Relaxed point defects in CdP2 (P43212)

Each is one defect in a periodic cell, named by the atoms that it adds and removes. Nearby atoms may have rearranged, and its site needn't be the most stable one. Unless it was free, the lattice is the bulk crystal's, which may come from another functional.

One Cd vacancy (Cd31P64, net moment 2 μB), relaxed in r2SCAN:
95
Lattice="10.6348 0 0 0 10.6348 0 0 0 19.8384" pbc="T T T"
Cd 3.33 0.838 0.986
Cd 8.654 0.847 1.006
Cd 3.291 6.096 0.96
Cd 8.674 6.116 0.988
P 1.538 4.22 1.347
P 6.825 4.312 1.28
P 1.505 9.644 1.332
P 6.848 9.615 1.295
P 2.529 8.086 2.45
P 7.848 2.811 2.488
P 10.497 5.113 2.545
P 5.2 5.205 2.483
P 7.9 8.119 2.461
P 5.215 10.5 2.498
P 2.493 2.711 2.567
P 10.576 10.583 2.555
P 4.167 3.655 3.623
P 4.174 8.978 3.642
P 9.518 3.561 3.678
P 9.544 9.026 3.663
Cd 5.98 1.845 3.998
Cd 0.652 7.126 3.983
Cd 6.009 7.161 3.978
Cd 3.477 4.646 5.873
Cd 8.807 4.614 5.878
Cd 3.457 9.959 5.88
Cd 8.816 9.993 5.898
P 6.951 1.142 6.249
P 1.636 1.156 6.228
P 1.638 6.455 6.246
P 6.969 6.456 6.237
P 0.135 0.145 7.417
P 5.433 0.105 7.406
P 2.512 2.762 7.416
P 0.135 5.411 7.413
P 5.442 5.435 7.396
P 2.536 8.087 7.445
P 7.862 8.093 7.435
P 7.845 2.766 7.461
P 1.025 3.786 8.632
P 6.337 3.816 8.612
P 1.019 9.119 8.606
P 6.344 9.116 8.607
Cd 4.503 7.308 8.942
Cd 9.825 7.297 8.934
Cd 4.524 1.993 8.955
Cd 9.814 1.991 8.962
Cd 1.991 4.516 10.875
Cd 7.296 4.511 10.879
Cd 1.974 9.825 10.864
Cd 7.296 9.828 10.868
P 3.785 1.034 11.206
P 9.107 1.03 11.215
P 9.114 6.35 11.202
P 3.802 6.35 11.207
P 0.101 0.128 12.415
P 5.415 0.13 12.408
P 2.759 2.544 12.38
P 8.075 2.54 12.384
P 0.102 5.444 12.41
P 5.42 5.447 12.42
P 2.76 7.859 12.375
P 8.079 7.858 12.373
P 1.136 1.637 13.584
P 6.448 1.634 13.584
P 1.137 6.954 13.581
P 6.458 6.958 13.585
Cd 4.64 3.473 13.921
Cd 9.958 3.476 13.924
Cd 4.64 8.792 13.917
Cd 9.957 8.791 13.919
Cd 1.848 0.682 15.843
Cd 7.162 0.677 15.847
Cd 1.835 5.995 15.846
Cd 7.171 5.998 15.849
P 3.674 4.184 16.171
P 9.007 4.184 16.184
P 3.684 9.502 16.175
P 8.998 9.495 16.178
P 5.188 5.218 17.336
P 5.192 10.533 17.35
P 10.507 10.54 17.339
P 2.774 2.561 17.383
P 8.098 2.556 17.383
P 10.518 5.211 17.362
P 2.78 7.878 17.379
P 8.104 7.871 17.394
P 4.284 1.525 18.55
P 9.604 1.518 18.554
P 4.281 6.833 18.551
P 9.616 6.841 18.563
Cd 0.809 3.326 18.918
Cd 6.118 3.338 18.879
Cd 6.121 8.644 18.892
Cd 0.814 8.675 18.881
